Relaxed structures: Cmce Ga(001) on P-4m2 AlGaAs2(100) [zincblende (110)]

5 cells of Ga(001) on 4 of AlGaAs2(100), with [3-10] along [010]; the film is strained by +4.7% and +2.6% in the plane and −2.4% along its normal. The learned potential PET-MAD placed the film on the substrate, for up to three pairs of terminations. DFT then relaxed up to 6 Å on each side of the interface, with the rest of the substrate held and the rest of the film rigid, and the same atoms of each slab alone.

The interface (Al24As48Ga84), relaxed in r2SCAN+rVV10:
156
Lattice="-7.9918 0 0 -3.9959 -11.3438 0 0 0 50.4" pbc="T T F"
As -9.993 -7.261 7.528
As -5.997 -7.261 7.528
As -5.997 -1.589 7.528
As -2.001 -1.589 7.528
Ga -7.995 -6.09 8.22
Ga -3.999 -6.09 8.22
Ga -7.995 -0.418 8.22
Ga -3.999 -0.418 8.22
Al -9.99 -8.497 9.66
Al -5.994 -8.497 9.66
Al -5.994 -2.825 9.66
Al -1.998 -2.825 9.66
As -7.994 -9.912 9.777
As -3.998 -9.912 9.777
As -7.994 -4.24 9.777
As -3.998 -4.24 9.777
As -9.987 -7.128 11.732
As -5.991 -7.128 11.732
As -5.991 -1.456 11.732
As -1.995 -1.456 11.732
Ga -7.988 -5.69 11.775
Ga -3.992 -5.69 11.775
Ga -7.988 -0.018 11.775
Ga -3.992 -0.018 11.775
As -7.992 -9.923 13.754
As -3.996 -9.923 13.754
Al -9.99 -8.508 13.754
Al -5.994 -8.508 13.754
As -7.992 -4.251 13.754
As -3.996 -4.251 13.754
Al -5.994 -2.836 13.754
Al -1.998 -2.836 13.754
As -9.99 -7.093 15.752
As -5.994 -7.093 15.752
Ga -7.992 -5.672 15.752
Ga -3.996 -5.672 15.752
As -5.994 -1.421 15.752
As -1.998 -1.421 15.752
Ga -3.996 0 15.752
Ga 0 0 15.752
As -7.992 -9.923 17.75
As -3.996 -9.923 17.75
Al -9.99 -8.508 17.75
Al -5.994 -8.508 17.75
As -7.992 -4.251 17.75
As -3.996 -4.251 17.75
Al -5.994 -2.836 17.75
Al -1.998 -2.836 17.75
As -9.99 -7.093 19.748
As -5.994 -7.093 19.748
Ga -7.992 -5.672 19.748
Ga -3.996 -5.672 19.748
As -5.994 -1.421 19.748
As -1.998 -1.421 19.748
Ga -3.996 0 19.748
Ga 0 0 19.748
As -7.992 -9.923 21.746
As -3.996 -9.923 21.746
Al -9.99 -8.508 21.746
Al -5.994 -8.508 21.746
As -7.992 -4.251 21.746
As -3.996 -4.251 21.746
Al -5.994 -2.836 21.746
Al -1.998 -2.836 21.746
As -9.99 -7.093 23.744
As -5.994 -7.093 23.744
Ga -7.992 -5.672 23.744
Ga -3.996 -5.672 23.744
As -5.994 -1.421 23.744
As -1.998 -1.421 23.744
Ga -3.996 0 23.744
Ga 0 0 23.744
As -8.01 -9.86 25.667
As -3.996 -9.902 25.731
As -7.993 -4.25 25.739
As -3.998 -4.274 25.75
Al -2.006 -2.859 25.726
Al -10.002 -8.459 25.781
Al -5.998 -8.479 25.763
Al -5.99 -2.843 25.76
Ga -8.014 -11.304 27.588
As -2.045 -1.377 27.658
Ga -7.985 -0.053 27.667
As -9.96 -7.089 27.847
As -6.028 -7.048 27.781
Ga -3.989 -5.691 27.759
Ga -8.015 -5.602 27.783
As -5.962 -1.432 27.768
As -4.005 -9.914 29.59
As -7.978 -10.059 29.654
Al -6.035 -8.557 29.706
As -8.081 -3.978 29.666
Al -2.204 -2.669 29.73
Al -9.955 -8.614 29.824
As -4.032 -4.312 29.77
Al -5.955 -2.724 29.899
Ga -3.286 -0.583 31.213
Ga -11.613 -10.823 31.84
Ga -3.043 -5.397 31.856
Ga -6.357 -7.7 32.135
Ga -8.117 -4.551 32.064
Ga -5.895 -1.29 32.059
Ga -10.163 -7.774 32.204
Ga -5.746 -5.265 32.55
Ga -6.093 -10.2 32.628
Ga -2.192 -2.908 32.566
Ga -8.005 -2.128 33.622
Ga -8.263 -11.264 33.686
Ga -8.231 -6.865 33.718
Ga -4.025 -9.017 33.763
Ga -3.927 -4.147 34.038
Ga -9.361 -9.131 34.498
Ga -5.437 -2.231 34.497
Ga -5.373 -7.023 34.617
Ga -9.137 -4.716 34.7
Ga -1.277 -0.169 34.704
Ga -11.312 -10.285 36.028
Ga -7.38 -8.06 36.044
Ga -3.342 -5.784 36.004
Ga -7.296 -3.453 36.023
Ga -3.338 -1.216 35.976
Ga -6.134 -10.128 36.766
Ga -10.13 -7.86 36.766
Ga -6.134 -5.591 36.766
Ga -2.138 -3.322 36.766
Ga -6.134 -1.053 36.766
Ga -8.134 -11.264 38.232
Ga -4.138 -8.995 38.232
Ga -8.134 -6.726 38.232
Ga -4.138 -4.458 38.232
Ga -8.134 -2.189 38.232
Ga -9.311 -9.145 38.893
Ga -5.315 -6.876 38.893
Ga -9.311 -4.607 38.893
Ga -5.315 -2.338 38.893
Ga -1.319 -0.07 38.893
Ga -11.476 -10.194 40.513
Ga -7.48 -7.925 40.513
Ga -3.485 -5.656 40.513
Ga -7.48 -3.387 40.513
Ga -3.484 -1.119 40.513
Ga -6.296 -10.103 40.991
Ga -10.292 -7.834 40.991
Ga -6.296 -5.566 40.991
Ga -2.3 -3.297 40.991
Ga -6.296 -1.028 40.991
Ga -4.733 -11.211 42.927
Ga -8.729 -8.943 42.927
Ga -4.733 -6.674 42.927
Ga -8.729 -4.405 42.927
Ga -4.733 -2.136 42.927
Ga -7.571 -11.248 42.977
Ga -3.575 -8.979 42.977
Ga -7.571 -6.71 42.977
Ga -3.575 -4.441 42.977
Ga -7.571 -2.173 42.977

The strained slab of Cmce Ga(001) alone (Ga60), relaxed in r2SCAN+rVV10:
60
Lattice="-7.9918 0 0 -3.9959 -11.3438 0 0 0 24" pbc="T T F"
Ga -10.768 -10.076 6.564
Ga -5.628 -10.103 6.57
Ga -9.623 -7.835 6.569
Ga -6.77 -7.808 6.563
Ga -5.628 -5.565 6.57
Ga -2.774 -5.54 6.563
Ga -6.771 -3.271 6.564
Ga -1.634 -3.296 6.571
Ga -5.629 -1.027 6.571
Ga -2.776 -1.001 6.565
Ga -8.302 -11.103 8.439
Ga -4.306 -8.834 8.439
Ga -8.3 -6.565 8.438
Ga -4.302 -4.295 8.437
Ga -8.3 -2.027 8.438
Ga -5.473 -11.221 9.018
Ga -9.468 -8.952 9.018
Ga -5.472 -6.683 9.018
Ga -9.467 -4.415 9.018
Ga -5.472 -2.147 9.018
Ga -11.302 -10.245 10.545
Ga -7.306 -7.976 10.545
Ga -3.31 -5.707 10.545
Ga -7.306 -3.439 10.545
Ga -3.31 -1.17 10.545
Ga -6.135 -10.076 11.268
Ga -10.131 -7.807 11.268
Ga -6.135 -5.538 11.268
Ga -2.139 -3.269 11.268
Ga -6.135 -1.001 11.268
Ga -8.135 -11.211 12.734
Ga -4.139 -8.943 12.734
Ga -8.135 -6.674 12.734
Ga -4.139 -4.405 12.734
Ga -8.135 -2.136 12.734
Ga -9.312 -9.092 13.395
Ga -5.316 -6.823 13.395
Ga -9.312 -4.554 13.395
Ga -5.316 -2.286 13.395
Ga -1.32 -0.017 13.395
Ga -11.477 -10.141 15.015
Ga -7.481 -7.872 15.015
Ga -3.486 -5.604 15.015
Ga -7.481 -3.335 15.015
Ga -3.486 -1.066 15.015
Ga -6.297 -10.05 15.493
Ga -10.293 -7.782 15.493
Ga -6.297 -5.513 15.493
Ga -2.301 -3.244 15.493
Ga -6.297 -0.976 15.493
Ga -4.734 -11.159 17.429
Ga -8.73 -8.89 17.429
Ga -4.734 -6.621 17.429
Ga -8.73 -4.352 17.429
Ga -4.734 -2.084 17.429
Ga -7.572 -11.195 17.479
Ga -3.576 -8.926 17.479
Ga -7.572 -6.658 17.479
Ga -3.576 -4.389 17.479
Ga -7.572 -2.12 17.479

The interface (Al24As48Ga84), relaxed in r2SCAN+rVV10:
156
Lattice="-7.9918 0 0 -3.9959 -11.3438 0 0 0 50.4" pbc="T T F"
As -8.001 -10.103 7.558
As -4.005 -10.103 7.558
As -8.001 -4.431 7.558
As -4.005 -4.431 7.558
Al -9.998 -8.917 8.215
Al -6.002 -8.917 8.215
Al -6.002 -3.245 8.215
Al -2.006 -3.245 8.215
Ga -7.992 -11.322 9.706
Ga -3.996 -11.322 9.706
Ga -7.992 -5.65 9.706
Ga -3.996 -5.65 9.706
As -9.991 -7.084 9.797
As -5.995 -7.084 9.797
As -5.995 -1.412 9.797
As -1.999 -1.412 9.797
As -7.995 -9.939 11.772
As -3.999 -9.939 11.772
Al -9.992 -8.516 11.798
Al -5.996 -8.516 11.798
As -7.995 -4.267 11.772
As -3.999 -4.267 11.772
Al -5.996 -2.844 11.798
Al -2 -2.844 11.798
As -9.99 -7.093 13.783
As -5.994 -7.093 13.783
Ga -7.992 -5.672 13.783
Ga -3.996 -5.672 13.783
As -5.994 -1.421 13.783
As -1.998 -1.421 13.783
Ga -3.996 0 13.783
Ga 0 0 13.783
As -7.992 -9.923 15.781
As -3.996 -9.923 15.781
Al -9.99 -8.508 15.781
Al -5.994 -8.508 15.781
As -7.992 -4.251 15.781
As -3.996 -4.251 15.781
Al -5.994 -2.836 15.781
Al -1.998 -2.836 15.781
As -9.99 -7.093 17.779
As -5.994 -7.093 17.779
Ga -7.992 -5.672 17.779
Ga -3.996 -5.672 17.779
As -5.994 -1.421 17.779
As -1.998 -1.421 17.779
Ga -3.996 0 17.779
Ga 0 0 17.779
As -7.992 -9.923 19.777
As -3.996 -9.923 19.777
Al -9.99 -8.508 19.777
Al -5.994 -8.508 19.777
As -7.992 -4.251 19.777
As -3.996 -4.251 19.777
Al -5.994 -2.836 19.777
Al -1.998 -2.836 19.777
As -9.99 -7.093 21.775
As -5.994 -7.093 21.775
Ga -7.992 -5.672 21.775
Ga -3.996 -5.672 21.775
As -5.994 -1.421 21.775
As -1.998 -1.421 21.775
Ga -3.996 0 21.775
Ga 0 0 21.775
As -7.992 -9.923 23.773
As -3.996 -9.923 23.773
Al -9.99 -8.508 23.773
Al -5.994 -8.508 23.773
As -7.992 -4.251 23.773
As -3.996 -4.251 23.773
Al -5.994 -2.836 23.773
Al -1.998 -2.836 23.773
As -6.029 -7.028 25.701
Ga -7.998 -0.049 25.727
As -10.005 -7.062 25.768
Ga -8.018 -5.617 25.811
Ga -4.02 -5.636 25.794
As -6.001 -1.446 25.807
As -2.01 -1.44 25.771
Ga -4.009 -0.014 25.788
As -4.052 -9.91 27.644
Al -6.035 -8.513 27.601
Al -9.999 -8.582 27.688
As -7.992 -9.969 27.809
As -4.041 -4.165 27.797
Al -1.999 -2.814 27.803
As -7.997 -4.251 27.876
Al -6.061 -2.755 27.9
As -5.966 -7.16 29.593
As -9.997 -7.118 29.615
Ga -3.993 -5.703 29.685
Ga -4.287 -11.096 29.77
As -2.086 -1.455 29.828
Ga -7.967 -5.746 29.875
As -6.209 -1.161 29.864
Ga -8.037 -11.254 29.965
Ga -5.342 -8.989 31.121
Ga -1.817 -2.968 31.802
Ga -9.473 -7.928 31.864
Ga -7.785 -9.784 32.027
Ga -4.012 -4.639 32.018
Ga -8.188 -4.873 32.168
Ga -6.105 -1.467 32.303
Ga -4.07 -7.269 32.544
Ga -4.174 -10.799 32.704
Ga -3.898 -2.189 33.162
Ga -6.1 -4.097 33.516
Ga -9.787 -10.532 33.676
Ga -6.162 -8.418 33.713
Ga -10.002 -6.189 33.758
Ga -1.588 -1.299 33.819
Ga -7.363 -6.288 34.436
Ga -7.295 -10.855 34.495
Ga -3.317 -8.637 34.628
Ga -3.396 -4.298 34.703
Ga -7.176 -2.061 34.685
Ga -5.338 -9.767 36
Ga -9.323 -7.503 36.002
Ga -5.41 -5.263 35.998
Ga -1.389 -2.995 35.969
Ga -5.354 -0.694 35.98
Ga -8.126 -9.601 36.738
Ga -4.13 -7.332 36.738
Ga -8.126 -5.064 36.738
Ga -4.13 -2.795 36.738
Ga -8.126 -0.526 36.738
Ga -10.126 -10.736 38.204
Ga -6.13 -8.468 38.204
Ga -10.126 -6.199 38.204
Ga -6.13 -3.93 38.204
Ga -2.134 -1.661 38.204
Ga -7.306 -10.886 38.865
Ga -3.31 -8.617 38.865
Ga -7.306 -6.348 38.865
Ga -3.31 -4.08 38.865
Ga -7.306 -1.811 38.865
Ga -5.476 -9.666 40.485
Ga -9.472 -7.398 40.485
Ga -5.476 -5.129 40.485
Ga -1.48 -2.86 40.485
Ga -5.476 -0.591 40.485
Ga -8.287 -9.576 40.963
Ga -4.292 -7.307 40.963
Ga -8.287 -5.038 40.963
Ga -4.291 -2.77 40.963
Ga -0.296 -0.501 40.963
Ga -9.563 -10.72 42.949
Ga -6.725 -10.684 42.898
Ga -5.567 -8.452 42.949
Ga -10.72 -8.415 42.898
Ga -9.563 -6.183 42.949
Ga -6.725 -6.146 42.898
Ga -5.567 -3.914 42.949
Ga -2.729 -3.878 42.898
Ga -6.725 -1.609 42.898
Ga -1.571 -1.645 42.949
